Relaxed crystal structures

Na2CdSn3O8 (R-3m), relaxed in HSE06:
{"group": "R-3m", "cell": {"a": 6.362, "c": 16.488}, "sites": [["Na", "6c", 0, 0, 0.3772], ["Cd", "3a", 0, 0, 0], ["Sn", "9d", 0.5, 0, 0.5], ["O", "6c", 0, 0, 0.2342], ["O", "18h", 0.1481, 0.8519, 0.0998]]}

Na4Sn5O12 (P-1), relaxed in HSE06:
{"group": "P-1", "cell": {"a": 5.859, "b": 10.179, "c": 10.761, "alpha": 72.67, "beta": 76.67, "gamma": 78.42}, "sites": [["Na", "2i", 0.1372, 0.411, 0.4025], ["Na", "2i", 0.2749, 0.9029, 0.0244], ["Na", "2i", 0.3056, 0.7802, 0.5507], ["Na", "2i", 0.3487, 0.5749, 0.1114], ["Sn", "2i", 0.1162, 0.592, 0.8522], ["Sn", "2i", 0.2107, 0.1009, 0.6862], ["Sn", "2i", 0.1872, 0.2567, 0.9342], ["Sn", "2i", 0.2416, 0.0978, 0.2641], ["Sn", "2i", 0.4067, 0.4221, 0.6447], ["O", "2i", 0.0455, 0.2659, 0.295], ["O", "2i", 0.0652, 0.4298, 0.7803], ["O", "2i", 0.0523, 0.9479, 0.3673], ["O", "2i", 0.1095, 0.104, 0.869], ["O", "2i", 0.1372, 0.7312, 0.948], ["O", "2i", 0.2184, 0.4229, 0.0107], ["O", "2i", 0.279, 0.5662, 0.4861], ["O", "2i", 0.3204, 0.27, 0.5732], ["O", "2i", 0.3362, 0.1044, 0.0787], ["O", "2i", 0.4327, 0.5763, 0.7299], ["O", "2i", 0.4725, 0.9506, 0.6583], ["O", "2i", 0.5007, 0.7284, 0.1922]]}

RbScSnO4 (C2/m), relaxed in HSE06:
{"group": "C2/m", "cell": {"a": 13.969, "b": 6.329, "c": 5.488, "beta": 104.32}, "sites": [["Rb", "4i", 0.2467, 0, 0.801], ["Sc", "2a", 0, 0, 0], ["Sc", "2b", 0, 0.5, 0], ["Sn", "4h", 0, 0.2512, 0.5], ["O", "4i", 0.078, 0, 0.3915], ["O", "4i", 0.4219, 0, 0.6107], ["O", "8j", 0.0763, 0.25, 0.8753]]}

LiTlSnO4 (Pmc21), relaxed in HSE06:
{"group": "Pmc2_1", "cell": {"a": 3.221, "b": 5.173, "c": 10.612}, "sites": [["Li", "2a", 0, 0.1766, 0], ["Tl", "2a", 0, 0.2514, 0.3222], ["Sn", "2b", 0.5, 0.2716, 0.6041], ["O", "2a", 0, 0.039, 0.6641], ["O", "2a", 0, 0.4667, 0.5231], ["O", "2b", 0.5, 0.0459, 0.4404], ["O", "2b", 0.5, 0.5046, 0.7557]]}

AgAlSnTe4 (I-4), relaxed in HSE06:
{"group": "I-4", "cell": {"a": 6.342, "c": 11.821}, "sites": [["Ag", "2a", 0, 0, 0], ["Al", "2c", 0, 0.5, 0.25], ["Sn", "2b", 0, 0, 0.5], ["Te", "8g", 0.2406, 0.2531, 0.6411]]}

MgZnSnO4 (Imma), relaxed in HSE06:
{"group": "Imma", "cell": {"a": 6.02, "b": 6.213, "c": 8.594}, "sites": [["Mg", "4c", 0.25, 0.25, 0.25], ["Zn", "4e", 0, 0.25, 0.6405], ["Sn", "4a", 0, 0, 0], ["O", "8h", 0, 0.0192, 0.2352], ["O", "8i", 0.232, 0.25, 0.0041]]}
